Relaxed surfaces of Li2In2SiSe6 (Cc)

Miller indices refer to the conventional cell with roughly a = 12.8 Å, b = 7.5 Å, c = 12.7 Å, beta = 109.8°. A slab's termination, or an adsorbate's site, needn't be the most stable one. Unless it was free, the lattice is the bulk crystal's, which may come from another functional.

A (110) slab (8 In, 8 Li, 24 Se and 4 Si atoms), relaxed in r2SCAN with the first 17 atoms held:
44
Lattice="7.3949 0 0 -3.6916 12.1471 0 0 0 26.8247" pbc="T T F"
In 1.38 7.993 11.438
Se 2.573 5.675 11.524
Se 0.726 1.73 12.033
Se 4.278 2.047 12.01
Se -1.098 8.069 12.292
Se 2.672 10.058 12.364
Li 1.59 3.903 13.246
Li 1.01 11.935 13.317
Se -0.964 4.608 13.507
Si -0.983 6.774 14.154
Li 4.205 9.744 14.532
Se -0.957 11.135 14.917
Se 6.313 1.168 15.064
Se 4.482 7.223 15.242
Se 0.909 7.199 15.3
Se 2.743 3.398 15.604
In 5.353 3.551 15.643
Se 2.73 5.683 7.184
Si 2.714 7.588 8.198
Se 6.381 0.188 8.571
Se 4.572 8.607 8.642
Se 2.574 2.268 8.691
Li 0.623 10.993 8.713
Se 0.758 8.384 8.853
Se -1.014 4.54 9.236
In 1.559 4.565 9.357
In 6.213 2.17 10.234
In 3.895 10.719 10.155
Se -0.974 11.22 10.604
Si 2.54 1.343 10.736
Li 5.291 5.739 11.297
In 0.152 9.383 16.535
In 2.543 0.986 16.578
Se 2.662 10.177 16.844
Si 6.22 0.297 17.148
Li 1.53 5.269 17.149
Se -0.901 4.484 17.736
In 5.022 6.705 17.836
Se 0.663 0.804 18.404
Se 4.437 0.91 18.419
Se -1.024 8.763 18.718
Li -2.926 10.374 18.664
Li 4.306 3.753 18.884
Se 2.998 5.902 19.062

A (010) slab (12 In, 12 Li, 36 Se and 6 Si atoms), relaxed in r2SCAN with the first 34 atoms held:
66
Lattice="12.6991 0 0 -4.3131 12.0215 0 0 0 27.7426" pbc="T T F"
Li 1.168 2.51 11.648
Se 6.283 2.398 11.941
Si -0.157 9.302 11.866
Se 4.022 10.764 11.875
Se 12.556 0.191 11.965
Se 8.216 5.545 12.031
Se 4.05 6.201 12.049
Se -0.29 11.556 11.983
Si 8.35 3.291 12.148
Se -0.171 4.753 12.139
Se -2.223 8.409 12.073
Li 5.361 8.52 12.366
Li 6.353 0.01 13.115
In 1.699 6.252 13.17
In 4.958 4.138 13.374
Se 2.958 2.463 13.733
Se 1.049 8.735 13.705
Se 9.308 2.463 14.01
Se 7.398 8.735 14.037
In -1.392 4.138 14.368
Li 0.004 0.01 14.628
In 8.048 6.252 14.573
Li -0.988 8.52 15.377
Si 2 3.291 15.595
Se 6.179 4.753 15.604
Se 1.866 5.545 15.712
Se 10.4 6.201 15.694
Se 4.127 8.409 15.67
Se 6.207 0.191 15.778
Se -0.066 2.398 15.802
Se 6.059 11.556 15.76
Si 6.193 9.302 15.877
Se -2.327 10.764 15.868
Li 7.518 2.51 16.095
Se 4.096 8.764 7.998
Se 6.002 0.212 8.315
Se 6.304 11.819 8.348
Se -2.365 10.672 8.402
Li 0.746 0.87 8.636
Si 5.881 9.707 8.767
In 3.653 0.368 9.459
Li 7.013 2.137 9.474
Se 2.397 2.545 9.466
In 2.59 10.257 9.675
Se 0.839 8.4 10.049
Se 7.136 8.493 10.087
Se 9.459 2.725 10.236
In -3.512 10.14 10.595
In 10.181 0.32 10.979
Li -2.112 6.065 11.248
Li 4.238 6.065 16.494
In 3.832 0.32 16.764
In 2.837 10.14 17.148
Se 3.109 2.725 17.507
Se 7.189 8.4 17.693
Se 0.787 8.493 17.656
In 8.939 10.257 18.068
In 10.002 0.368 18.284
Li 0.664 2.137 18.269
Se 8.746 2.545 18.277
Si -0.469 9.707 18.975
Li 7.095 0.87 19.107
Se 3.984 10.672 19.34
Se 12.351 0.212 19.428
Se -0.046 11.819 19.395
Se -2.254 8.764 19.744

A (110) slab (16 In, 16 Li, 48 Se and 8 Si atoms), relaxed in r2SCAN with the first 32 atoms held:
88
Lattice="12.6957 0 0 4.3005 14.1509 0 0 0 27.015" pbc="T T F"
In 9.397 3.431 11.629
In 11.547 10.507 11.629
Se 6.832 2.963 11.715
Se 8.982 10.039 11.715
Se 2.865 2.387 12.2
Se 3.594 5.878 12.224
Se 5.015 9.463 12.2
Se 5.744 12.953 12.224
Se 10.19 5.78 12.482
Se 12.34 12.855 12.482
Se 10.996 1.594 12.554
Se 13.146 8.67 12.554
Li 5.422 4.419 13.436
Li 7.572 11.495 13.436
Li 13.276 2.639 13.507
Li 15.426 9.714 13.507
Se 6.839 6.658 13.698
Se 8.99 13.733 13.698
Si 8.917 6.046 14.344
Si 11.068 13.122 14.344
Li 10.25 0.219 14.722
Li 12.401 7.294 14.722
Se 13.082 4.753 15.107
Se 15.232 11.829 15.107
Se 1.432 0.696 15.255
Se 3.583 7.771 15.255
Se 7.757 0.687 15.433
Se 9.908 7.762 15.433
Se 8.774 4.112 15.49
Se 10.924 11.188 15.49
Se 4.604 3.463 15.794
Se 6.754 10.538 15.794
Se 8.942 9.811 7.344
Se 6.786 2.814 7.361
Li 6.315 13.259 7.936
Si 8.627 2.266 8.346
Si 10.799 9.301 8.346
Se 9.048 0.179 8.773
Se 0.447 0.915 8.788
Se 11.241 7.237 8.796
Se 2.621 7.961 8.764
Li 12.49 3.318 8.865
Se 3.578 3.933 8.872
Li 14.565 10.295 8.938
Se 5.704 10.95 8.86
Se 9.964 3.886 9.013
Se 12.066 10.984 9.007
Se 8.674 13.737 9.143
Se 6.788 6.727 9.417
In 8.242 11.198 9.539
In 6.074 4.255 9.555
In 11.175 0.213 10.379
In 13.425 7.292 10.377
In 4.569 7.555 10.434
In 2.394 0.534 10.529
Se 13.166 4.722 10.785
Se 15.306 11.799 10.766
Si 2.698 4.264 10.912
Si 4.825 11.326 10.942
Li 6.12 0.378 11.585
Li 8.216 7.354 11.559
In 3.967 0.948 15.869
In 6.14 8.006 15.901
In 13.234 11.158 16.748
In 11.074 4.256 16.789
In 2.346 4.378 16.789
In 4.503 11.413 16.778
Se 11.107 1.578 16.979
Se 13.131 8.565 16.992
Si 0.6 1.036 17.336
Si 2.615 8.103 17.297
Li 8.865 11.112 17.334
Li 6.792 4.084 17.353
Se 6.903 6.637 17.908
Se 8.846 13.672 17.899
In 7.104 0.27 18.04
In 9.503 7.479 18.163
Se 1.73 2.551 18.595
Se 2.771 6.231 18.58
Se 3.68 9.658 18.579
Se 4.874 13.279 18.586
Li 15.068 13.956 18.812
Se 13.012 12.561 18.881
Se 10.912 5.477 18.955
Li 4.46 1.79 19.114
Se 9.76 9.723 19.113
Se 6.886 2.454 19.241
Li 4.99 7.493 19.187

A (11-1) slab (8 In, 8 Li, 24 Se and 4 Si atoms), relaxed in r2SCAN with the first 19 atoms held:
44
Lattice="7.3949 0 0 0.0693 12.6955 0 0 0 24.4856" pbc="T T F"
Si 2.538 5.902 10.242
Si 6.412 12.332 10.472
Se 4.278 7.166 10.974
Se 6.431 10.132 10.992
In 0.242 3.139 11.147
Se 2.766 3.823 11.1
Li 1.59 9.391 11.118
Se 4.413 0.568 11.191
Se 0.726 6.902 11.152
Se 0.84 0.577 11.252
Li 4.701 5.861 13.234
Se 6.364 3.758 13.345
Se 2.743 10.13 13.413
In 5.353 10.282 13.371
In 5.071 1.507 13.573
Li 1.4 12.417 13.817
Se 6.313 7.929 14.059
Se 2.594 1.999 14.275
Se 6.334 12.237 14.805
Se 2.787 1.671 7.361
Se 6.305 7.877 7.42
Li 1.306 3.622 7.752
Se 2.589 5.954 7.94
In 1.269 8.191 8.238
Se 6.414 12.391 8.183
In 1.602 12.6 8.533
Li 5.32 9.949 8.636
Se 6.406 3.718 8.892
Se 2.688 10.197 8.894
Li 4.156 2.376 9.352
In 6.122 6.218 9.445
Se 2.673 6.042 14.708
In 2.532 8.517 15.52
Li 0.657 4.574 15.696
Si 6.257 8.089 16.345
Si 3.058 1.793 16.58
Se 5.277 2.449 16.576
In 4.076 4.821 16.621
Li 4.811 11.695 16.883
Se 0.625 9.27 17.082
Se 6.327 5.982 17.21
Se 4.45 9.168 17.178
Se 2.539 12.523 17.291
Se 2.036 3.56 17.671

A (201) slab (12 In, 12 Li, 36 Se and 6 Si atoms), relaxed in r2SCAN with the first 28 atoms held:
66
Lattice="7.458 0 0 -3.729 16.0256 0 0 0 28.9354" pbc="T T F"
In 0.702 5.116 11.405
Se -1.733 9.831 11.695
Se 1.799 0.671 11.933
Li 4.486 7.518 12.127
Se 1.823 7.314 12.239
Li 5.952 1.774 12.499
In -0.497 14.816 13.049
Se 3.868 3.451 13.127
Se 1.841 11.422 13.193
Si 2.005 2.252 13.536
Se 0.166 3.582 13.462
In -0.702 11.002 13.786
Se 1.733 15.717 14.077
Se 5.659 6.557 14.315
Li 2.972 13.404 14.508
Se -1.823 13.2 14.621
Li 1.506 7.66 14.881
In 4.226 4.676 15.43
Se 3.591 9.337 15.509
Se 1.888 1.283 15.575
Se -0.166 9.468 15.844
Si 5.453 8.138 15.918
In 4.431 0.862 16.168
Se 1.996 5.577 16.458
Se 1.799 12.443 16.696
Li 0.757 3.265 16.89
Se 5.552 3.061 17.002
Li -1.506 13.546 17.262
Se 5.856 4.583 7.118
Se 1.005 0.596 7.819
Li 2.284 6.045 8.229
Se 0.252 7.554 8.319
Se 4.068 7.678 8.277
In -0.267 2.882 8.475
Si 5.771 6.355 8.611
Se 1.927 3.886 9.525
Se 1.883 10.781 9.479
Li 2.839 1.486 9.588
In 3.337 15.679 9.69
Se 5.44 1.555 10.069
Li -1.952 11.929 10.308
In 0.495 8.829 10.556
Se -0.043 13.673 10.721
Se 5.677 5.545 10.772
Si 1.731 12.298 11.091
Se 3.669 13.571 11.098
In 3.255 10.556 17.796
Se 5.61 7.235 17.995
Se 3.825 15.146 18.163
Se 0.083 15.323 18.205
Si 1.884 13.953 18.367
In 3.042 6.872 18.484
Li -0.391 9.365 18.562
Se -1.968 11.506 18.792
Se 1.914 2.274 19.262
Se 1.99 9.026 19.423
Li 5.28 3.429 19.749
Si 1.552 4.259 20.184
In -3.035 13.34 20.242
Se 1.814 13.022 20.439
In 0.182 0.691 20.51
Se -0.314 5.168 20.54
Se 3.483 5.286 20.557
Li 0.419 15.506 20.905
Se 5.496 1.502 21.373
Se -2.004 15.01 21.82
